Relaxed structures: amorphous Ni53Y42Ta5

A learned potential made each cell by melting and quenching, and DFT then relaxed it at 0 K.

A cell of the glass, with its volume free (Ni52Ta5Y41), relaxed in r2SCAN:
98
Lattice="12.2803 0 0 0 12.2803 0 0 0 12.2803" pbc="T T T"
Ni 2.276 9.337 0.002
Ni 1.188 7.014 0.128
Y 4.219 7.168 0.129
Y 0.904 12.277 0.137
Y 7.723 8.607 0.637
Ni 1.259 2.645 0.801
Ni 4.714 4.355 0.786
Y 3.845 1.86 1.023
Ni 6.599 2.347 0.965
Ni 9.247 5.937 1.093
Y 9.295 2.7 1.444
Y 10.179 11.372 1.523
Ni 0.572 9.863 1.694
Y 12.112 4.824 1.816
Y 3.673 10.58 1.862
Ni 2.528 4.763 1.957
Y 10.848 7.914 1.974
Ni 11.782 1.612 2.078
Ni 6.932 6.322 2.054
Ni 5.252 8.278 2.267
Ni 7.927 0.384 2.429
Ta 6.319 4.052 2.637
Y 2.029 7.725 2.6
Ni 4.562 5.974 2.73
Ni 8.525 7.845 3.209
Ta 1.493 2.671 3.297
Ni 4.044 3.55 3.273
Ni 3.02 0.707 3.351
Y 6.721 10.255 3.36
Ni 10.072 0.875 3.724
Ni 7.894 2.45 3.716
Y 0.611 11.754 3.689
Y 5.588 1.152 3.88
Y 9.048 5.106 3.941
Ni 11.297 2.97 3.986
Ni 12.206 9.108 4.054
Ni 4.004 8.285 4.415
Y 9.675 10.08 4.527
Y 6.389 7.089 4.609
Ni 8.043 12.267 4.85
Y 2.845 5.557 4.852
Ni 3.182 2.829 5.311
Y 11.632 6.65 5.413
Ni 1.897 0.91 5.502
Y 4.038 10.865 5.477
Y 5.89 3.692 5.848
Y 9.141 2.337 6.05
Ni 6.798 9.854 6.162
Y 1.587 8.828 6.3
Y 0.49 3.243 6.376
Ni 11.196 9.416 6.521
Ni 9.927 4.958 6.673
Ni 7.548 5.527 6.739
Y 11.396 12.176 6.668
Y 8.802 7.827 6.992
Ta 6.753 12.229 6.951
Ni 8.885 10.907 7.08
Ni 1.309 6.226 7.204
Ni 1.777 11.668 7.2
Y 4.922 7.797 7.452
Y 3.75 1.259 7.682
Ni 6.714 2.192 8.005
Ni 5.06 10.712 7.976
Y 3.243 4.618 8.083
Ni 11.256 2.293 8.349
Ni 2.907 9.919 8.281
Ni 5.884 4.599 8.419
Ni 11.633 7.961 8.394
Ta 10.37 10.027 8.834
Ni 0.526 10.388 8.834
Y 8.537 4.073 8.898
Ni 7.054 6.554 8.925
Y 11.759 5.294 8.954
Ta 0.888 0.652 9.124
Y 8.916 0.695 9.213
Ni 1.264 3.088 9.169
Ni 6.021 0.238 9.345
Y 7.12 9.861 9.395
Y 2.07 7.676 9.651
Ni 4.7 6.126 9.905
Ni 4.5 8.819 9.898
Ni 11.289 11.908 10.314
Y 9.406 7.28 10.374
Y 5.354 2.734 10.455
Y 3.619 11.287 10.476
Ni 2.425 1.697 10.756
Ni 6.406 7.685 10.79
Y 11.453 2.567 11.105
Ni 9.428 10.437 11.096
Ni 8.207 2.493 11.279
Y 2.307 4.578 11.429
Ni 9.718 4.598 11.421
Y 11.999 9.217 11.36
Ni 9.653 0.553 11.796
Y 7.04 5.147 11.83
Ni 11.319 6.229 11.953
Ni 5.373 9.657 12.083
Y 6.925 12.088 12.169

A cell of the glass, with its volume free (Ni54Ta5Y43), relaxed in r2SCAN:
102
Lattice="12.4646 0 0 0 12.4646 0 0 0 12.4646" pbc="T T T"
Y 7.135 2.978 0.036
Y 6.189 6.528 0.067
Ni 1.319 8.27 0.155
Y 3.866 9.196 0.28
Ni 10.28 9.901 0.271
Ni 8.891 8.034 0.606
Ni 2.07 12.041 0.577
Y 12.386 4.248 1.027
Ni 4.304 12.007 1.036
Y 9.354 12.335 1.296
Ni 9.809 2.886 1.408
Ni 6.69 12.336 1.476
Y 12.341 0.956 1.628
Ni 5.274 1.634 1.835
Y 11.63 7.819 1.773
Y 7.027 9.713 1.782
Ni 8.069 4.526 1.853
Ni 11.686 10.698 2.165
Ni 2.26 3.919 2.261
Y 5.031 4.384 2.311
Ni 5.123 7.634 2.363
Y 2.427 6.792 2.688
Ni 9.644 9.28 2.679
Y 1.946 10.343 2.846
Y 2.742 1.335 2.861
Y 8 6.853 3.078
Y 7.656 1.99 3.42
Ni 10.42 1.543 3.456
Ni 0.573 4.919 3.643
Y 10.328 4.335 3.673
Ni 0.508 2.554 3.773
Ni 7.66 11.577 3.809
Y 5.135 11.81 3.804
Ni 4.813 2.277 4.22
Ni 4.669 6.254 4.193
Ni 0.181 7.096 4.214
Ni 0.388 12.254 4.182
Ni 12.381 9.589 4.406
Y 10.224 11.342 4.484
Ni 8.31 9.231 4.672
Ta 10.546 8.029 4.98
Y 2.886 4.201 5.162
Y 5.543 8.549 5.15
Y 6.628 4.786 5.491
Ni 8.647 0.712 5.653
Ni 9.322 5.948 5.666
Ni 1.713 10.802 5.684
Y 2.374 0.948 6.027
Y 11.47 1.615 5.952
Ni 9.15 3.316 5.972
Y 2.043 8.08 6.058
Y 12.173 5.222 6.325
Ta 7.547 10.878 6.312
Y 5.959 1.436 6.435
Ni 4.438 6.274 6.492
Ta 8.326 7.903 6.875
Y 11.868 10.118 7.341
Ni 4.41 3.592 7.366
Y 4.211 10.777 7.366
Ni 9.564 11.711 7.416
Ni 1.692 3.22 7.544
Ni 10.618 7.338 7.49
Ni 7.103 3.663 7.77
Ta 9.305 4.969 7.939
Ni 6.543 9.203 8.013
Ni 11.174 3.299 8.062
Ni 4.42 8.092 8.053
Ni 1.783 11.491 8.058
Y 8.961 1.774 8.238
Ni 0.437 7.216 8.172
Ni 3.467 1.404 8.325
Y 2.979 5.598 8.544
Ni 9.129 9.585 8.457
Y 6.279 6.035 8.868
Y 0.585 1.328 9.076
Ni 8.811 7.023 9.251
Y 6.748 11.783 9.324
Y 5.479 2.606 9.672
Y 2.095 8.766 9.698
Ni 2.598 3.296 9.845
Y 12.373 4.931 9.765
Ni 0.461 10.935 9.933
Ni 8.219 4.02 10.013
Ni 4.911 9.581 9.961
Y 11.161 8.305 10.336
Y 10.261 11.573 10.339
Ni 4.435 7.308 10.48
Y 3.277 12.025 10.528
Ni 8.05 1.284 10.729
Y 7.715 9.037 10.809
Ni 4.766 4.742 11.029
Y 10.469 2.463 11.235
Ni 0.857 2.771 11.448
Ni 0.3 0.433 11.522
Ni 5.681 10.854 11.848
Ni 7.808 11.725 11.828
Ni 5.714 0.735 11.902
Y 2.63 5.7 11.993
Y 9.455 5.683 12.016
Ni 12.392 6.504 11.963
Ta 0.245 10.484 12.345
Y 3.403 2.406 12.361

A cell of the glass, with its volume free (Ni52Ta5Y41), relaxed in r2SCAN:
98
Lattice="12.2931 0 0 0 12.2931 0 0 0 12.2931" pbc="T T T"
Ni 8.39 1.238 0.284
Y 7.733 3.912 0.348
Ni 9.786 8.589 0.314
Ni 10.336 5.931 0.389
Y 5.426 6.404 0.64
Y 10.842 2.237 0.752
Ni 2.733 3.736 0.986
Ni 1.534 7.53 1.204
Y 1.033 10.306 1.349
Y 6.201 12.167 1.336
Ni 1.097 2.183 1.735
Ni 11.563 7.653 1.733
Y 0.151 5.076 1.867
Ni 5.946 8.84 1.892
Ni 3.662 8.019 1.981
Ni 7.971 10.143 1.969
Ni 9.361 12.15 2.011
Ni 11.916 0.079 2.245
Ni 9.727 4.349 2.179
Ni 2.99 5.757 2.246
Y 8.62 6.993 2.236
Y 5.042 3.212 2.353
Y 10.447 9.803 2.937
Y 2.658 0.62 3.006
Ni 7.346 4.711 3.022
Y 8.378 2.007 3.122
Y 4.331 10.066 3.628
Ta 2.329 3.798 3.676
Ni 7.336 8.723 3.812
Ni 5.416 0.717 3.917
Y 5.133 6.698 3.995
Ni 11.106 6.899 3.967
Y 1.55 7.578 3.978
Y 11.961 2.083 4.188
Ni 10.299 12.277 4.276
Y 7.69 11.296 4.51
Ni 0.477 4.844 4.843
Y 9.804 4.741 4.877
Ni 4.177 4.432 5.094
Ni 7.563 6.399 5.063
Y 0.65 11.023 5.082
Ta 9.268 8.123 5.32
Ni 11.618 8.762 5.43
Ta 3.94 1.958 5.495
Y 6.645 3.645 5.576
Ni 1.685 1.02 5.943
Ni 3.621 8.651 6.046
Ni 9.892 10.568 5.998
Ni 6.208 0.779 6.137
Ni 2.143 3.512 6.336
Ni 11.422 0.283 6.545
Y 6.393 8.75 6.464
Y 8.989 1.46 6.609
Ni 1.361 8.599 6.608
Ni 5.732 5.85 6.817
Y 3.823 11.301 6.837
Y 11.799 6.396 6.909
Y 2.9 6.069 7.005
Ni 4.492 3.687 7.392
Y 11.986 2.881 7.519
Ta 8.16 6.219 7.505
Ni 9.081 8.534 7.701
Ni 3.078 1.583 7.861
Ni 7.47 3.828 8.057
Y 11.434 9.759 8.107
Ni 9.769 4.531 8.179
Ni 4.771 7.732 8.235
Y 8.199 11.054 8.47
Ni 10.552 0.382 8.733
Y 5.631 1.453 8.848
Y 1.068 0.166 8.986
Ni 10.435 6.944 8.969
Ni 7.155 8.208 9.129
Y 2.385 8.798 9.078
Ni 0.965 6.404 9.242
Ta 5.31 9.882 9.346
Y 2.471 3.583 9.479
Y 5.639 5.205 9.552
Ni 3.48 11.484 9.617
Y 8.969 2.298 9.919
Ni 9.498 9.064 10.059
Ni 11.732 1.87 10.33
Y 11.575 4.729 10.493
Ni 5.164 7.793 10.616
Y 8.652 6.551 10.738
Ni 7.655 0.036 10.781
Ni 1.284 10.75 10.991
Ni 5.473 11.759 10.969
Y 11.972 8.137 11.225
Y 10.436 11.435 11.529
Ni 6.139 1.835 11.644
Y 2.556 6.078 11.561
Ni 1.058 2.94 11.746
Y 7.34 9.567 11.738
Y 3.256 1.091 11.827
Ni 4.685 3.742 11.788
Y 3.836 9.679 12.13
Ni 0.599 0.526 12.165

A cell of the glass, with its volume free (Ni54Ta5Y43), relaxed in r2SCAN:
102
Lattice="12.4882 0 0 0 12.4882 0 0 0 12.4882" pbc="T T T"
Ni 3.649 9.035 0.087
Y 5.537 6.684 0.26
Y 11.835 11.266 0.304
Y 1.868 6.368 0.539
Y 8.721 3.008 0.735
Y 5.156 11.878 0.671
Ni 7.975 8.187 0.777
Ni 7.501 10.55 0.774
Ni 11.041 1.293 1.048
Y 1.428 1.367 1.037
Y 11.537 7.894 1.19
Y 3.939 3.59 1.263
Ta 8.884 12.474 1.254
Ni 11.316 5.36 1.437
Ni 6.562 4.311 1.713
Ni 0.993 4.168 1.757
Ni 3.524 7.705 2.18
Y 2.342 10.245 2.324
Ni 3.594 0.991 2.577
Y 8.718 6.13 2.584
Ni 12.078 10.117 2.615
Y 5.784 8.993 2.733
Y 9.279 9.627 2.719
Y 6.442 1.698 2.947
Y 11.041 3.275 3.012
Ni 2.755 5.634 3.045
Ni 7.156 11.515 2.954
Ni 10.632 12.074 2.978
Ni 0.41 12.473 3.122
Ni 9.153 1.461 3.298
Ni 8.079 3.732 3.542
Ta 0.331 5.835 3.599
Ni 0.89 8.237 3.617
Ni 4.864 11.713 3.564
Y 1.969 3.05 4.031
Y 5.354 5.351 3.983
Ni 11.025 7.712 4.168
Ni 4.444 2.061 4.548
Ta 3.079 7.578 4.734
Ni 3.956 9.96 4.787
Ni 6.325 10.351 5.029
Y 11.921 10.393 5.081
Y 2.457 12.334 5.069
Y 8.797 11.809 5.186
Ni 7.819 5.254 5.362
Ta 10.344 5.68 5.376
Y 11.677 1.373 5.51
Ni 12.315 4.186 5.468
Ni 2.063 5.49 5.551
Ni 5.339 8.15 5.582
Ni 6.075 3.383 5.734
Y 8.1 7.988 5.694
Ni 1.735 9.397 5.851
Y 8.581 2.637 6.139
Ta 0.242 7.373 6.161
Y 5.651 0.213 6.333
Y 3.621 2.939 6.946
Ni 7.506 10.267 7.088
Ni 1.221 1.819 7.253
Ni 10.611 4.059 7.257
Y 4.959 6.036 7.27
Ni 2.487 7.257 7.252
Ni 10.597 12.129 7.261
Y 3.778 9.881 7.548
Ni 10.891 6.478 7.64
Ni 3.088 0.345 7.902
Y 0.893 4.774 8.028
Y 10.467 9.381 7.955
Ni 6.157 2.842 8.059
Y 8.213 5.39 8.063
Ni 0.877 8.851 8.16
Y 0.623 11.621 8.152
Ni 5.966 10.927 8.64
Y 11.095 1.951 8.905
Y 8.396 12.186 8.927
Ni 9.503 7.413 9.407
Y 6.83 8.461 9.361
Ni 10.472 4.888 9.52
Y 5.134 0.631 9.819
Ni 10.962 11.676 9.929
Ni 6.264 5.943 9.991
Y 1.914 2.013 10.069
Y 7.921 2.878 10.112
Y 3.166 7.614 10.093
Y 12.216 7.165 10.162
Y 4.549 4.056 10.289
Ni 12.343 9.79 10.361
Ni 4.664 10.05 10.474
Ni 1.831 4.965 10.663
Ni 6.798 10.969 10.885
Y 2.341 11.134 10.997
Ni 12.216 0.942 11.262
Y 9.301 9.766 11.296
Ni 9.86 0.782 11.415
Y 8.931 6.139 11.608
Ni 7.491 0.507 11.806
Y 11.905 3.857 11.793
Ni 6.687 4.482 11.884
Ni 3.76 1.429 12.009
Ni 1.209 8.95 12.208
Ni 5.988 9.16 12.181
Ni 6.012 2.24 12.332

A cell of the glass, with its volume free (Ni52Ta5Y41), relaxed in r2SCAN:
98
Lattice="12.3099 0 0 0 12.3099 0 0 0 12.3099" pbc="T T T"
Y 5.094 3.122 0.074
Y 9.39 2.676 0.336
Ni 10.936 12.215 0.339
Ni 0.385 3.894 0.497
Y 1.377 11.512 0.538
Y 5.558 6.812 0.795
Ta 3.259 9.011 1.106
Ni 8.43 6.379 1.199
Ni 2.74 1.629 1.314
Ni 6.987 1.587 1.345
Y 8.451 11.374 1.343
Ni 10.106 8.316 1.443
Y 4.757 12.091 1.36
Ta 0.369 8.362 1.843
Ni 7.783 8.612 1.9
Ni 5.591 9.465 1.908
Ni 11.298 10.472 1.894
Y 12.204 1.612 2.077
Ta 2.516 3.917 2.095
Ni 10.949 4.034 2.066
Ni 0.628 5.697 2.18
Y 7.125 4.166 2.565
Ni 4.634 2.641 2.767
Ni 4.585 5.134 2.857
Ta 2.759 6.944 2.9
Y 10.215 6.104 3.332
Ni 10.443 12.105 3.498
Ni 6.952 10.214 3.789
Y 6.716 7.327 3.908
Y 6.308 0.768 3.972
Y 9.499 2.458 4.015
Y 9.721 9.413 3.964
Ni 0.573 7.477 4.111
Y 4.113 9.704 4.17
Y 0.585 10.797 4.185
Y 2.735 1.332 4.253
Y 0.3 3.983 4.521
Ni 3.068 4.089 4.505
Ni 11.928 1.089 4.831
Ni 4.287 6.691 4.8
Ni 8.128 4.631 5.107
Y 5.525 4.247 5.749
Ni 11.74 6.386 5.817
Ni 11.761 8.741 5.83
Ni 7.503 2.206 5.871
Ni 5.841 10.875 5.872
Ni 7.577 9.283 6.001
Ni 3.199 11.552 6.022
Y 8.635 11.866 5.969
Ni 10.329 4.536 6.224
Y 2.247 6.053 6.294
Y 8.944 6.816 6.44
Ni 1.167 0.362 6.516
Y 1.955 9.264 6.812
Ni 9.781 9.362 6.954
Y 11.001 2.1 7.117
Y 5.489 7.981 7.117
Ni 0.091 4.69 7.34
Y 5.518 0.83 7.422
Y 2.166 2.804 7.475
Ta 8.308 3.813 7.581
Ni 4.37 10.325 7.686
Y 11.663 11.03 7.805
Ni 8.229 1.35 8.099
Ni 6.883 5.749 8.153
Ni 6.667 10.609 8.223
Y 11.684 7.415 8.332
Ni 8.921 11.137 8.514
Ni 9.543 5.573 8.842
Ni 6.443 3.125 9.044
Ni 1.712 5.478 9.025
Y 2.445 11.919 8.994
Ni 0.316 1.362 9.106
Y 4.396 4.937 9.227
Y 8.242 8.355 9.192
Ni 4.358 2.019 9.602
Ni 0.881 9.608 9.69
Ni 4.896 11.326 9.744
Y 3.324 8.326 9.78
Ni 8.884 3.029 9.879
Y 11.663 4.034 9.869
Y 10.043 0.602 10.111
Ni 5.791 7.109 10.139
Ni 0.747 7.135 10.402
Y 6.827 0.759 10.62
Ni 0.098 11.822 10.553
Y 7.71 5.285 10.792
Ni 8.412 10.665 10.821
Y 2.113 2.601 11.085
Ni 3.846 0.485 11.372
Y 10.9 9.637 11.394
Ni 3.337 10.471 11.418
Y 6.074 9.619 11.47
Ni 12.001 1.769 11.569
Ni 1.307 8.845 11.914
Ni 8.45 8.171 11.957
Y 2.292 6.082 12.158
Y 10.958 6.229 12.207

A cell of the glass, with its volume free (Ni54Ta5Y43), relaxed in r2SCAN:
102
Lattice="12.4531 0 0 0 12.4531 0 0 0 12.4531" pbc="T T T"
Ni 11.262 9.613 0.333
Ni 7.01 11.022 0.32
Ni 4.691 9.398 0.597
Ni 10.958 2.173 0.803
Y 1.884 9.534 1.032
Y 11.933 12.136 1.035
Ni 2.314 0.21 1.069
Ni 5.569 4.06 1.092
Ni 6.718 5.969 1.119
Y 9.935 7.235 1.245
Y 0.325 4.488 1.283
Y 8.678 3.962 1.398
Ni 0.48 7.332 1.676
Ni 9.269 10.475 1.666
Y 3.7 6.49 1.867
Y 6.84 8.592 1.919
Y 5.085 11.725 2.039
Y 8.667 0.658 2.124
Ni 0.678 1.773 2.199
Y 3.625 2.628 2.366
Ni 6.475 2.394 2.615
Ni 3.961 9.478 2.94
Ni 10.996 2.987 3.04
Ni 8.235 6.137 3.06
Ni 1.369 5.742 3.342
Y 11.406 9.646 3.324
Y 2.033 12.095 3.698
Ni 11.923 7.088 3.782
Y 5.963 4.933 3.888
Ta 10.464 5.291 3.914
Ni 9.306 8.206 3.852
Ta 8.348 10.589 3.974
Ni 4.751 7.684 4.227
Ni 5.916 10.188 4.242
Y 2.038 8.159 4.351
Y 11.228 0.461 4.527
Y 1.159 2.952 4.592
Ni 3.301 5.356 4.602
Y 8.681 2.863 4.736
Y 6.06 0.815 4.888
Ni 4.137 3.13 5.065
Ni 8.756 0.077 5.396
Ni 8.444 5.475 5.371
Y 7.146 7.927 5.397
Ni 11.282 3.68 5.533
Ni 9.752 10.153 5.822
Y 3.933 10.323 6.006
Y 0.695 5.729 6.129
Y 10.438 7.534 6.388
Ni 0.633 0.661 6.553
Y 0.254 10.454 6.785
Y 3.215 1.286 6.94
Ni 10.862 1.781 6.858
Ni 3.019 4.27 6.86
Y 4.285 6.857 6.863
Ni 1.628 8.206 7.141
Ni 8.318 1.642 7.171
Y 7.022 10.911 7.185
Y 5.955 3.692 7.347
Ni 7.661 6.02 7.506
Y 9.603 4.223 7.681
Ni 6.061 0.958 7.753
Ni 7.678 8.42 7.92
Y 9.954 11.966 8.047
Ni 9.779 9.42 8.219
Y 0.453 3.128 8.25
Ni 5.194 9.046 8.348
Ni 4.481 11.633 8.583
Ni 12.014 8.322 8.671
Ta 2.838 9.617 8.743
Ni 1.98 12.001 8.659
Ni 12.235 0.593 8.855
Ni 11.742 5.811 8.877
Ni 3.083 3.256 9.04
Ni 6.172 6.925 9.005
Ni 10.144 1.933 9.201
Ni 4.503 5.156 9.154
Y 2.039 6.28 9.214
Ta 7.704 1.808 9.512
Ta 4.654 1.561 9.724
Y 9.229 7.111 9.714
Ni 6.538 12.234 9.995
Ni 10.428 9.386 10.429
Y 6.972 9.582 10.355
Y 0.228 10.74 10.365
Y 6.94 4.714 10.718
Y 10.825 4.005 10.922
Ni 0.98 4.523 10.92
Ni 2.254 8.714 10.908
Ni 11.261 1.034 11.064
Y 4.642 7.451 11.145
Y 1.361 1.619 11.204
Y 3.897 11.236 11.233
Y 12.255 7.435 11.322
Y 9.243 11.802 11.407
Ni 9.076 2.144 11.622
Y 3.632 4.102 11.599
Ni 7.435 7.258 11.828
Ni 3.856 1.367 12.193
Ni 2.077 6.465 12.171
Ni 8.898 9.136 12.195
Y 6.434 1.517 12.343
